Relaxed structures from a DFT study of interstitial O near the interface of amorphous HfO2 on amorphous SiO2

They can include metastable forms and reference structures, such as a clean host or a free molecule. Learned potentials proposed many of the starting structures, and made any amorphous part.

A periodic cell (Hf40O151Si35), relaxed in r2SCAN:
226
Lattice="11 0 0 0 11 0 0 0 24.3671" pbc="T T T"
O 7.063 3.719 0.08
Si 7.986 2.378 0.191
Hf 8.041 7.335 0.183
Hf 3.347 10.807 0.234
O 0.791 8.765 0.508
O 1.201 3.298 0.586
O 7.005 1.27 0.928
Hf 4.329 7.631 0.909
O 9.285 2.762 1.124
Hf 10.559 4.568 1.211
O 6.249 8.003 1.223
O 1.652 0.274 1.28
O 9.045 8.733 1.391
Hf 10.822 10.408 1.377
Hf 7.264 10.086 1.477
O 8.711 5.907 1.61
O 4.001 0.91 1.879
O 3.456 9.305 1.875
O 9.005 0.142 1.982
Hf 2.237 2.116 2.075
O 0.65 5.903 2.309
O 4.17 3.393 2.528
O 3.456 6.72 2.483
Hf 5.661 1.965 2.711
O 0.162 1.397 2.919
O 5.846 10.794 2.937
O 7.378 3.019 3.01
O 0.2 9.114 2.976
Hf 9.231 1.868 3.117
O 9.832 4.116 3.219
Hf 1.627 7.622 3.224
Hf 7.894 4.978 3.29
O 7.536 9.103 3.287
O 1.516 3.472 3.411
Hf 9.332 8.246 3.389
Hf 3.734 10.466 3.513
Hf 4.011 5.096 3.684
O 5.98 5.507 3.668
O 2.548 1.018 3.924
Hf 0.392 5 4.344
O 8.169 0.577 4.365
O 8.36 6.667 4.401
O 10.925 7.112 4.427
O 2.757 8.773 4.469
O 5.341 1.696 4.635
O 2.197 5.984 4.603
Hf 6.69 10.065 4.849
Hf 1.115 1.973 4.992
O 9.995 2.316 5.175
O 4.702 10.172 5.225
O 3.88 3.887 5.327
O 9.261 9.095 5.29
O 7.658 4.421 5.476
O 6.149 8.15 5.463
O 4.471 6.287 5.593
O 0.286 0.152 5.682
O 1.275 3.873 5.828
Hf 6.534 6.207 5.771
O 10.181 5.3 6.044
Hf 9.2 0.325 6.075
Hf 4.118 8.367 6.129
Hf 9.817 7.311 6.218
Hf 4.446 2.201 6.344
O 2.422 1.636 6.615
Hf 9.113 3.603 6.602
Hf 2.757 5.155 6.594
O 7.297 10.634 6.701
O 8.056 6.811 7.098
O 0.462 8.037 7.13
O 8.378 1.82 7.154
Hf 0.827 10.076 7.235
O 2.776 9.713 7.35
O 4.884 0.557 7.534
O 3.156 7.023 7.462
O 5.92 2.884 7.589
O 9.799 10.296 7.76
O 3.425 3.684 7.939
O 5.083 8.744 7.894
O 10.993 3.053 8
O 1.259 5.504 8.039
O 5.85 5.767 8.042
Hf 6.768 0.969 8.221
Hf 1.826 2.246 8.498
O 8.793 4.236 8.508
O 0.875 0.47 8.688
Hf 1.669 7.414 8.794
Hf 4.024 10.334 8.944
Hf 7.802 6.039 8.972
Hf 5.115 4.001 9.234
Hf 10.826 4.631 9.241
O 9.799 6.493 9.265
Hf 4.9 7.366 9.331
O 3.322 1.269 9.496
O 8.433 1.12 9.644
O 0.428 8.947 9.585
O 6.096 10.444 9.591
O 3.186 8.481 9.669
Hf 10.085 10.803 9.73
O 6.932 7.597 9.815
O 3.811 5.771 9.909
O 5.966 2.199 10.044
O 6.863 4.632 10.197
O 1.389 3.534 10.265
O 1.081 6.277 10.508
Hf 7.977 2.915 10.565
O 9.056 9.266 10.649
O 9.841 3.706 10.899
Hf 10.418 7.684 10.897
O 3.992 3.63 11.006
Hf 7.051 9.355 10.995
O 10.828 0.901 11.146
O 5.123 8.318 11.288
O 3.893 10.575 11.253
Hf 4.197 1.659 11.381
Hf 2.6 5.062 11.44
Hf 0.274 2.616 11.888
O 8.987 6.64 11.906
Si 4.179 9.295 12.195
O 7.347 10.889 12.167
O 2.37 1.875 12.326
O 7.846 2.441 12.431
O 0.347 7.954 12.582
O 5.427 1.558 12.903
Si 6.995 1.192 13.044
O 1.056 4.354 12.957
O 3.5 5.917 12.98
O 7.27 8.213 12.985
O 2.924 8.691 13.011
Si 8.403 7.059 13.329
O 5.216 9.739 13.398
Si 1.851 1.434 13.832
O 0.328 1.929 13.776
O 1.967 10.862 14.002
Si 0.061 7.636 14.128
Si 6.169 8.678 14.15
O 9.667 4.166 14.233
O 7.716 5.859 14.158
O 9.456 7.804 14.322
Si 0.262 4.581 14.402
Si 4.333 6.045 14.351
O 5.37 7.313 14.413
Si 2.311 9.355 14.372
O 7.437 0.928 14.579
O 5.079 4.615 14.575
O 0.443 6.163 14.625
O 2.806 2.18 14.879
O 0.983 8.659 14.961
Si 8.42 4.749 15.117
O 7.045 9.399 15.306
O 3.42 9.321 15.545
O 7.237 3.796 15.718
O 3.472 6.288 15.723
O 0.722 3.916 15.801
Si 7.67 10.867 15.752
Si 5.62 3.913 15.94
O 9.223 10.92 16.25
O 4.956 2.462 16.259
Si 3.403 2.02 16.37
O 9.152 5.43 16.385
O 0.313 1.472 16.832
O 3.098 0.534 16.897
Si 3.38 9.964 17.024
O 6.859 0.303 17.073
Si 0.905 2.983 17.102
O 5.097 4.839 17.186
Si 4.212 6.212 17.172
Si 10.021 0.69 17.444
O 2.51 2.952 17.355
O 5.307 7.379 17.424
O 4.789 9.861 17.721
Si 8.933 5.731 17.947
O 2.383 9.098 17.951
O 7.608 6.562 18.149
O 9.157 1.841 18.226
Si 6.189 10.391 18.204
O 3.106 6.486 18.323
O 0.168 3.504 18.458
O 10.185 6.592 18.474
O 7.035 9.049 18.542
Si 6.444 7.539 18.566
O 10.413 10.628 18.608
O 8.723 4.37 18.778
Si 2.62 7.89 19.013
Si 9.698 3.13 19.063
O 5.977 0.264 19.523
O 1.226 7.613 19.705
Si 10.682 7.272 19.837
O 5.916 7.126 20.044
Si 9.918 10.247 20.108
O 3.659 8.382 20.17
O 9.895 8.636 20.219
O 8.434 10.785 20.422
Si 7.031 0.524 20.7
O 9.681 2.889 20.678
O 7.219 2.108 20.797
O 10.489 6.225 21.072
Si 4.736 7.562 21.069
O 10.919 10.929 21.189
Si 8.362 2.881 21.635
O 3.952 6.286 21.682
O 7.758 4.336 21.961
O 6.364 10.979 22.055
O 5.414 8.508 22.22
O 1.048 7.703 22.493
Si 0.434 0.398 22.642
O 0.988 1.934 22.598
Si 10.731 6.741 22.579
O 5.194 4.234 22.703
O 2.6 4.141 22.776
Si 3.88 5.168 22.871
O 8.536 2.068 23.047
Si 6.153 9.72 23.011
O 1.769 10.387 22.957
Si 6.693 4.643 23.146
O 9.459 7.424 23.204
Si 1.969 2.848 23.526
Si 1.618 8.787 23.519
O 9.978 4.668 23.642
O 0.206 5.524 23.642
O 6.779 6.178 23.553
O 3.202 8.674 23.84
O 7.519 9.313 23.782
O 10.459 0.079 23.86
O 3.098 1.843 24.128
O 3.908 5.971 24.265
O 5.294 10.254 24.301

A periodic cell (Hf40O151Si35, charge +1, net moment 1 μB), relaxed in r2SCAN:
226
Lattice="11 0 0 0 11 0 0 0 24.3671" pbc="T T T"
O 7.048 3.753 0.06
Hf 8.016 7.404 0.127
Si 7.97 2.412 0.172
Hf 3.357 10.833 0.201
O 0.897 8.911 0.473
O 1.227 3.289 0.612
O 6.979 1.315 0.909
Hf 4.246 7.612 0.915
O 9.289 2.83 1.078
Hf 10.568 4.611 1.13
O 1.394 7.668 1.071
O 1.661 0.352 1.237
O 6.175 8.034 1.175
O 9.002 8.777 1.382
Hf 7.214 10.115 1.446
O 8.737 5.902 1.525
Hf 10.796 10.591 1.498
O 3.491 9.368 1.813
O 3.984 0.944 1.875
O 8.928 0.211 1.995
Hf 2.253 2.135 2.102
O 0.694 5.657 2.379
O 4.101 3.401 2.547
O 3.48 6.711 2.558
Hf 5.632 1.982 2.694
O 0.087 1.32 2.873
O 0.174 9.151 2.93
O 5.829 10.833 2.932
O 7.343 3.048 2.972
Hf 9.173 1.92 3.143
Hf 7.889 5.007 3.212
Hf 1.593 7.595 3.187
O 9.766 4.099 3.253
O 7.493 9.13 3.271
Hf 9.294 8.284 3.357
Hf 3.728 10.446 3.485
O 1.479 3.347 3.594
Hf 4.011 5.108 3.712
O 5.974 5.501 3.67
O 2.489 0.943 3.902
Hf 0.352 4.943 4.337
O 8.321 6.679 4.35
O 10.87 7.08 4.334
O 8.141 0.614 4.387
O 2.769 8.756 4.415
O 5.328 1.73 4.627
O 2.16 5.911 4.668
Hf 6.665 10.093 4.838
Hf 1.107 1.832 5.05
O 10.013 2.29 5.174
O 4.679 10.196 5.226
O 9.242 9.099 5.27
O 3.838 3.882 5.358
O 7.642 4.426 5.454
O 6.132 8.172 5.451
O 4.471 6.294 5.591
O 0.267 0.062 5.713
Hf 6.547 6.223 5.731
O 1.268 3.798 5.931
O 10.191 5.285 6.027
Hf 9.185 0.291 6.088
Hf 4.116 8.392 6.119
Hf 9.827 7.307 6.168
Hf 4.465 2.202 6.353
O 2.445 1.594 6.621
Hf 9.073 3.595 6.568
Hf 2.815 5.202 6.626
O 7.279 10.639 6.698
O 8.077 6.806 7.061
O 0.463 8.011 7.102
O 8.405 1.807 7.17
Hf 0.792 10.044 7.326
O 2.75 9.701 7.385
O 3.211 7.034 7.495
O 4.888 0.564 7.551
O 5.946 2.884 7.591
O 0.074 3.139 7.8
O 9.755 10.275 7.79
O 3.446 3.675 7.949
O 5.089 8.76 7.888
O 1.284 5.525 8.01
O 5.862 5.768 8.031
Hf 6.773 0.968 8.233
Hf 1.877 2.238 8.516
O 8.841 4.242 8.474
O 0.796 0.544 8.697
Hf 1.692 7.424 8.799
Hf 7.813 6.043 8.943
Hf 4.051 10.318 8.96
Hf 5.131 4.003 9.245
Hf 10.839 4.662 9.21
O 9.814 6.495 9.256
Hf 4.918 7.361 9.318
O 3.318 1.248 9.501
O 0.446 8.961 9.54
O 6.119 10.444 9.596
O 8.436 1.145 9.656
O 3.203 8.473 9.687
O 6.955 7.599 9.791
Hf 10.045 10.832 9.761
O 3.835 5.764 9.912
O 5.967 2.204 10.055
O 1.376 3.511 10.211
O 6.891 4.637 10.18
O 1.087 6.261 10.478
Hf 7.98 2.925 10.593
O 9.068 9.261 10.659
O 9.863 3.693 10.851
Hf 10.424 7.69 10.892
O 3.987 3.62 11.001
Hf 7.058 9.343 11.016
O 10.811 0.876 11.196
O 5.143 8.308 11.278
O 3.918 10.569 11.251
Hf 4.211 1.651 11.399
Hf 2.614 5.06 11.451
Hf 0.285 2.608 11.887
O 9.008 6.639 11.897
O 7.374 10.903 12.148
Si 4.2 9.284 12.194
O 2.372 1.879 12.315
O 7.855 2.453 12.451
O 0.379 7.939 12.558
O 5.444 1.552 12.907
O 1.06 4.356 12.932
O 3.512 5.909 12.977
O 7.288 8.206 12.981
O 2.947 8.686 13.011
Si 7.015 1.186 13.053
Si 8.426 7.055 13.327
O 5.25 9.732 13.382
Si 1.865 1.436 13.833
O 0.343 1.94 13.775
O 1.986 10.862 13.978
Si 0.089 7.633 14.112
O 9.677 4.175 14.235
O 7.736 5.865 14.164
Si 6.188 8.667 14.153
O 9.485 7.809 14.301
Si 0.274 4.579 14.396
Si 4.341 6.041 14.357
O 5.377 7.308 14.403
Si 2.33 9.359 14.369
O 7.457 0.909 14.579
O 5.088 4.613 14.58
O 0.471 6.161 14.607
O 2.829 2.178 14.87
O 0.998 8.665 14.942
Si 8.437 4.761 15.136
O 7.065 9.381 15.306
O 3.43 9.325 15.547
O 7.247 3.815 15.735
O 3.471 6.291 15.719
O 0.742 3.908 15.785
Si 7.682 10.852 15.761
Si 5.627 3.918 15.953
O 4.969 2.463 16.263
O 9.229 10.912 16.267
Si 3.415 2.02 16.37
O 9.181 5.441 16.398
O 0.319 1.471 16.835
O 3.096 0.534 16.89
Si 3.368 9.962 17.032
O 6.845 0.289 17.062
Si 0.914 2.983 17.097
O 5.085 4.842 17.192
Si 4.2 6.216 17.177
O 2.518 2.953 17.349
O 5.299 7.38 17.422
Si 10.029 0.69 17.456
O 4.768 9.857 17.742
O 2.358 9.096 17.948
Si 8.943 5.747 17.961
O 7.609 6.574 18.134
O 9.163 1.846 18.227
Si 6.172 10.396 18.206
O 3.086 6.494 18.32
O 0.173 3.517 18.444
O 10.184 6.605 18.519
Si 6.438 7.539 18.563
O 7.014 9.055 18.561
O 10.416 10.63 18.626
O 8.725 4.379 18.783
Si 2.599 7.894 19.02
Si 9.707 3.14 19.055
O 5.96 0.309 19.5
O 1.223 7.623 19.76
Si 10.675 7.269 19.896
O 5.906 7.109 20.037
Si 9.89 10.25 20.115
O 3.653 8.395 20.163
O 9.89 8.643 20.259
O 8.403 10.799 20.393
Si 7.016 0.567 20.67
O 9.702 2.895 20.673
O 7.222 2.151 20.78
O 10.475 6.203 21.112
Si 4.739 7.583 21.057
O 10.849 10.961 21.219
Si 8.38 2.893 21.619
O 3.941 6.329 21.704
O 6.355 0.04 22.035
O 7.835 4.364 21.991
O 5.436 8.557 22.175
O 0.958 1.928 22.648
O 5.207 4.261 22.641
O 1.048 7.55 22.605
Si 0.398 0.393 22.662
Si 10.681 6.601 22.669
O 2.583 4.159 22.779
Si 3.88 5.175 22.857
O 1.739 10.357 22.891
O 8.549 2.084 23.04
Si 6.143 9.774 22.977
Si 6.697 4.671 23.114
O 9.466 7.48 23.2
Si 1.704 8.757 23.384
Si 1.982 2.849 23.528
O 6.79 6.206 23.513
O 10.803 5.346 23.698
O 3.266 8.71 23.752
O 7.504 9.36 23.76
O 10.476 0.037 23.915
O 3.14 1.851 24.068
O 3.928 5.936 24.275
O 5.309 10.342 24.274

A periodic cell (Hf40O151Si35, charge +1, net moment 1 μB), relaxed in r2SCAN:
226
Lattice="11 0 0 0 11 0 0 0 24.3671" pbc="T T T"
O 7.039 3.697 0.082
Si 7.975 2.365 0.179
Hf 8.009 7.337 0.157
Hf 3.309 10.795 0.246
O 0.766 8.721 0.478
O 1.177 3.305 0.642
O 7.006 1.252 0.933
Hf 4.308 7.618 0.914
O 9.273 2.756 1.116
Hf 10.498 4.587 1.178
O 6.225 8.005 1.232
O 1.598 0.264 1.294
Hf 10.791 10.34 1.316
O 9.032 8.716 1.39
Hf 7.253 10.084 1.476
O 8.691 5.872 1.565
O 3.961 0.894 1.903
O 3.409 9.285 1.891
O 9.021 0.129 1.988
Hf 2.204 2.097 2.105
O 0.624 5.882 2.339
O 4.139 3.38 2.534
O 3.428 6.708 2.499
Hf 5.642 1.961 2.701
O 5.831 10.796 2.938
O 0.181 1.476 2.969
O 7.366 3.005 3.008
O 0.199 9.104 2.965
Hf 9.225 1.864 3.11
O 9.814 4.109 3.211
Hf 1.631 7.636 3.247
Hf 7.862 4.971 3.259
O 7.531 9.117 3.291
Hf 9.322 8.257 3.399
Hf 3.727 10.449 3.518
O 1.572 3.477 3.569
Hf 3.981 5.08 3.683
O 5.951 5.495 3.662
O 2.519 0.971 3.941
Hf 0.347 5.024 4.311
O 8.172 0.578 4.373
O 8.349 6.657 4.36
O 10.921 7.129 4.44
O 2.761 8.763 4.497
O 5.329 1.716 4.63
O 2.176 5.968 4.647
Hf 6.687 10.082 4.85
Hf 1.08 1.886 5.012
O 9.989 2.309 5.188
O 4.699 10.191 5.239
O 9.245 9.085 5.308
O 3.851 3.903 5.352
O 7.64 4.426 5.45
O 6.154 8.167 5.469
O 4.469 6.312 5.598
O 0.27 0.103 5.701
Hf 6.54 6.219 5.755
O 1.268 3.852 5.871
O 10.19 5.291 6.02
Hf 9.186 0.316 6.098
Hf 9.84 7.323 6.232
Hf 4.139 8.399 6.152
Hf 4.452 2.206 6.349
O 2.43 1.632 6.618
Hf 9.081 3.609 6.578
Hf 2.827 5.227 6.626
O 7.285 10.654 6.706
O 8.069 6.798 7.075
O 0.485 8.051 7.132
O 8.395 1.826 7.18
Hf 0.816 10.086 7.302
O 2.767 9.718 7.397
O 3.233 7.044 7.523
O 4.886 0.577 7.551
O 5.931 2.898 7.589
O 0.081 3.157 7.812
O 9.78 10.291 7.787
O 3.439 3.704 7.945
O 5.105 8.78 7.91
O 1.283 5.554 7.991
O 5.866 5.776 8.036
Hf 6.768 0.989 8.24
Hf 1.873 2.257 8.514
O 8.841 4.255 8.487
O 0.816 0.55 8.7
Hf 1.695 7.449 8.807
Hf 7.816 6.054 8.964
Hf 4.053 10.34 8.974
Hf 5.13 4.014 9.248
Hf 10.849 4.676 9.205
O 9.826 6.524 9.222
Hf 4.917 7.375 9.331
O 3.329 1.274 9.505
O 0.451 8.98 9.573
O 6.12 10.468 9.606
O 8.441 1.151 9.659
O 3.206 8.493 9.698
O 6.955 7.617 9.796
Hf 10.062 10.837 9.761
O 3.839 5.777 9.922
O 5.974 2.219 10.053
O 1.381 3.534 10.216
O 6.887 4.647 10.187
O 1.086 6.271 10.469
Hf 7.987 2.934 10.592
O 9.069 9.276 10.662
O 9.864 3.719 10.855
Hf 10.422 7.699 10.885
O 3.989 3.636 11.01
Hf 7.061 9.361 11.017
O 10.816 0.903 11.189
O 5.143 8.325 11.282
O 3.921 10.587 11.257
Hf 4.207 1.668 11.407
Hf 2.617 5.077 11.457
Hf 0.283 2.633 11.886
O 8.981 6.643 11.854
Si 4.196 9.297 12.197
O 7.374 10.908 12.168
O 2.37 1.887 12.319
O 7.863 2.458 12.452
O 0.373 7.902 12.559
O 5.448 1.569 12.91
O 1.075 4.37 12.941
O 3.52 5.933 12.98
O 7.282 8.208 12.974
O 2.93 8.703 12.993
Si 7.017 1.199 13.061
Si 8.408 7.039 13.294
O 5.243 9.736 13.391
Si 1.851 1.441 13.832
O 0.337 1.968 13.776
O 1.937 10.865 13.967
O 7.72 5.831 14.105
Si 0.077 7.612 14.114
O 9.687 4.171 14.22
Si 6.192 8.676 14.155
O 9.469 7.772 14.282
Si 0.282 4.573 14.406
Si 4.35 6.048 14.36
O 5.391 7.313 14.422
Si 2.301 9.365 14.351
O 7.448 0.928 14.592
O 5.085 4.611 14.569
O 0.474 6.153 14.632
O 2.825 2.161 14.874
O 0.977 8.662 14.932
Si 8.426 4.748 15.096
O 7.078 9.396 15.299
O 3.414 9.338 15.516
O 7.248 3.792 15.698
O 3.483 6.288 15.725
O 0.737 3.907 15.802
Si 7.709 10.86 15.756
Si 5.631 3.902 15.932
O 4.977 2.446 16.244
O 9.27 10.92 16.219
Si 3.423 2.01 16.369
O 9.14 5.456 16.359
O 0.348 1.464 16.833
O 3.108 0.53 16.907
Si 3.4 9.959 17.005
O 6.931 0.279 17.1
Si 0.931 2.978 17.108
O 5.103 4.823 17.179
Si 4.21 6.19 17.182
O 2.537 2.956 17.346
Si 10.05 0.683 17.432
O 5.295 7.36 17.46
O 4.836 9.855 17.641
Si 8.932 5.73 17.928
O 2.421 9.081 17.937
O 9.185 1.831 18.215
O 7.595 6.532 18.164
Si 6.212 10.367 18.201
O 3.091 6.454 18.324
O 0.195 3.494 18.465
O 10.178 6.604 18.451
Si 6.439 7.511 18.595
O 7.032 9.019 18.574
O 10.417 10.609 18.594
O 8.745 4.359 18.746
Si 2.624 7.871 19.002
Si 9.716 3.122 19.052
O 5.966 0.237 19.519
O 1.22 7.621 19.686
Si 10.677 7.274 19.817
O 5.917 7.094 20.077
Si 9.917 10.245 20.095
O 3.661 8.358 20.166
O 9.894 8.635 20.224
O 8.434 10.787 20.418
Si 7.022 0.513 20.69
O 9.67 2.888 20.67
O 7.204 2.097 20.788
O 10.478 6.219 21.049
Si 4.726 7.544 21.08
O 10.926 10.938 21.167
Si 8.348 2.873 21.62
O 3.929 6.28 21.708
O 7.736 4.323 21.963
O 6.357 10.972 22.052
O 5.392 8.499 22.236
O 1.031 7.696 22.465
Si 0.418 0.392 22.629
O 0.959 1.932 22.64
Si 10.712 6.733 22.554
O 5.167 4.216 22.713
O 2.572 4.134 22.815
Si 3.859 5.155 22.889
O 8.526 2.061 23.038
Si 6.123 9.723 23.01
O 1.755 10.382 22.964
Si 6.669 4.622 23.145
O 9.436 7.405 23.192
Si 1.607 8.769 23.494
Si 1.936 2.849 23.569
O 9.995 4.626 23.591
O 0.19 5.527 23.637
O 6.754 6.158 23.562
O 10.424 0.04 23.826
O 3.184 8.662 23.846
O 7.489 9.315 23.793
O 3.058 1.841 24.182
O 3.898 5.954 24.289
O 5.258 10.264 24.3

A periodic cell (Hf40O151Si35, charge +2), relaxed in r2SCAN:
226
Lattice="11 0 0 0 11 0 0 0 24.3671" pbc="T T T"
O 7.039 3.754 0.065
Hf 8.033 7.409 0.119
Si 7.962 2.413 0.169
Hf 3.366 10.832 0.197
O 0.879 8.845 0.457
O 1.207 3.281 0.608
O 6.972 1.314 0.907
Hf 4.285 7.618 0.909
O 9.278 2.834 1.08
Hf 10.554 4.604 1.115
O 1.407 7.687 1.072
O 1.663 0.296 1.239
O 6.206 8.037 1.19
O 9.031 8.792 1.381
Hf 7.213 10.117 1.445
O 8.739 5.91 1.522
Hf 10.774 10.587 1.499
O 3.49 9.352 1.824
O 3.983 0.934 1.873
O 8.921 0.224 2
Hf 2.239 2.114 2.083
O 0.677 5.694 2.346
O 4.095 3.397 2.539
O 3.487 6.728 2.544
Hf 5.632 1.987 2.687
O 0.092 1.336 2.84
O 0.188 9.147 2.926
O 5.83 10.829 2.931
O 7.344 3.049 2.979
Hf 9.17 1.933 3.147
O 9.77 4.107 3.249
Hf 7.891 5.014 3.208
Hf 1.615 7.613 3.231
O 7.507 9.129 3.27
Hf 9.303 8.279 3.361
Hf 3.733 10.458 3.49
O 1.461 3.364 3.557
Hf 4.017 5.113 3.695
O 5.977 5.505 3.667
O 2.486 0.959 3.9
Hf 0.354 4.959 4.329
O 8.335 6.677 4.349
O 8.142 0.613 4.39
O 10.887 7.092 4.351
O 2.768 8.773 4.435
O 5.315 1.723 4.617
O 2.17 5.929 4.63
Hf 6.675 10.088 4.838
Hf 1.111 1.858 5.059
O 10.012 2.288 5.169
O 4.689 10.195 5.227
O 3.843 3.881 5.339
O 9.248 9.101 5.272
O 7.647 4.427 5.459
O 6.138 8.168 5.456
O 4.47 6.292 5.587
O 0.277 0.08 5.723
Hf 6.544 6.216 5.741
O 1.266 3.825 5.882
O 10.193 5.284 6.02
Hf 9.195 0.296 6.085
Hf 4.122 8.387 6.128
Hf 9.827 7.311 6.178
Hf 4.458 2.208 6.345
O 2.442 1.614 6.623
Hf 9.08 3.596 6.575
Hf 2.802 5.189 6.612
O 7.285 10.633 6.705
O 8.079 6.803 7.064
O 0.467 8.012 7.103
O 8.402 1.808 7.167
Hf 0.8 10.043 7.33
O 2.759 9.714 7.381
O 4.893 0.56 7.545
O 3.194 7.031 7.479
O 5.938 2.875 7.59
O 0.062 3.123 7.825
O 9.761 10.285 7.79
O 3.446 3.679 7.938
O 5.086 8.756 7.894
O 1.281 5.51 8.007
O 5.866 5.768 8.03
Hf 6.78 0.972 8.247
Hf 1.872 2.243 8.529
O 8.838 4.241 8.477
O 0.812 0.536 8.707
Hf 1.688 7.411 8.8
Hf 7.816 6.047 8.951
Hf 4.049 10.309 8.972
Hf 10.837 4.658 9.225
O 9.82 6.497 9.246
Hf 5.127 4.008 9.252
Hf 4.92 7.354 9.331
O 3.344 1.255 9.483
O 0.449 8.957 9.535
O 6.118 10.445 9.596
O 8.441 1.151 9.656
O 3.2 8.467 9.678
O 6.955 7.604 9.791
Hf 10.047 10.835 9.769
O 3.834 5.761 9.912
O 5.973 2.206 10.05
O 1.377 3.506 10.219
O 6.886 4.641 10.181
O 1.084 6.249 10.477
Hf 7.979 2.931 10.601
O 9.069 9.265 10.66
O 9.862 3.697 10.859
Hf 10.421 7.689 10.891
O 3.989 3.619 11.001
Hf 7.06 9.342 11.027
O 10.815 0.88 11.197
O 3.911 10.567 11.245
O 5.137 8.31 11.272
Hf 4.211 1.65 11.407
Hf 2.613 5.056 11.466
Hf 0.282 2.61 11.902
O 8.995 6.641 11.876
O 7.375 10.913 12.141
Si 4.196 9.284 12.195
O 2.373 1.88 12.316
O 7.856 2.459 12.457
O 0.383 7.917 12.553
O 5.445 1.555 12.907
O 1.066 4.353 12.941
O 3.514 5.909 12.981
O 7.286 8.207 12.975
O 2.946 8.682 13.01
Si 7.017 1.19 13.058
Si 8.42 7.047 13.314
O 5.254 9.734 13.374
Si 1.873 1.433 13.839
O 0.347 1.931 13.782
O 2.002 10.861 13.973
O 7.732 5.852 14.142
Si 0.088 7.627 14.112
O 9.684 4.176 14.232
Si 6.188 8.668 14.153
O 9.483 7.796 14.286
Si 0.278 4.58 14.409
Si 4.344 6.04 14.364
O 5.378 7.309 14.399
Si 2.33 9.355 14.37
O 7.456 0.907 14.579
O 5.09 4.612 14.582
O 0.481 6.161 14.616
O 2.835 2.18 14.871
O 0.988 8.672 14.933
Si 8.435 4.758 15.126
O 7.067 9.38 15.304
O 3.427 9.315 15.55
O 7.251 3.809 15.728
O 3.477 6.292 15.725
O 0.741 3.903 15.794
Si 7.68 10.851 15.763
Si 5.632 3.916 15.954
O 4.975 2.462 16.262
O 9.227 10.912 16.265
Si 3.423 2.018 16.372
O 9.168 5.455 16.385
O 0.324 1.463 16.839
O 3.11 0.53 16.886
Si 3.368 9.958 17.034
O 6.838 0.286 17.061
Si 0.919 2.975 17.105
O 5.092 4.84 17.195
Si 4.21 6.215 17.181
O 2.524 2.948 17.351
O 5.321 7.372 17.416
Si 10.029 0.686 17.455
O 4.768 9.84 17.745
Si 8.951 5.746 17.954
O 2.354 9.101 17.953
O 9.165 1.842 18.229
O 7.626 6.579 18.162
Si 6.169 10.393 18.207
O 3.103 6.506 18.33
O 0.182 3.506 18.453
O 10.202 6.599 18.499
Si 6.448 7.542 18.568
O 7.019 9.059 18.566
O 10.407 10.621 18.624
O 8.736 4.377 18.772
Si 2.599 7.902 19.025
Si 9.711 3.136 19.054
O 5.952 0.306 19.501
O 1.224 7.623 19.766
Si 10.675 7.266 19.879
O 5.899 7.115 20.039
Si 9.877 10.24 20.108
O 3.645 8.407 20.179
O 9.883 8.633 20.253
O 8.394 10.793 20.402
Si 7.007 0.565 20.671
O 9.697 2.893 20.674
O 7.213 2.149 20.787
O 10.468 6.195 21.094
Si 4.734 7.584 21.058
O 10.84 10.949 21.216
Si 8.375 2.892 21.617
O 3.931 6.332 21.707
O 6.343 0.037 22.039
O 7.835 4.364 21.997
O 5.431 8.545 22.193
O 0.954 1.92 22.646
O 5.206 4.269 22.647
Si 10.677 6.585 22.646
O 1.058 7.523 22.595
Si 0.386 0.389 22.652
O 2.582 4.159 22.791
Si 3.878 5.18 22.859
O 1.729 10.349 22.887
O 8.547 2.083 23.042
Si 6.148 9.767 22.976
Si 6.697 4.674 23.117
O 9.486 7.487 23.196
Si 1.713 8.748 23.336
Si 1.968 2.851 23.526
O 6.8 6.21 23.524
O 10.793 5.336 23.684
O 3.256 8.71 23.763
O 7.513 9.363 23.761
O 10.477 0.018 23.915
O 3.116 1.85 24.094
O 3.931 5.948 24.277
O 5.313 10.318 24.286
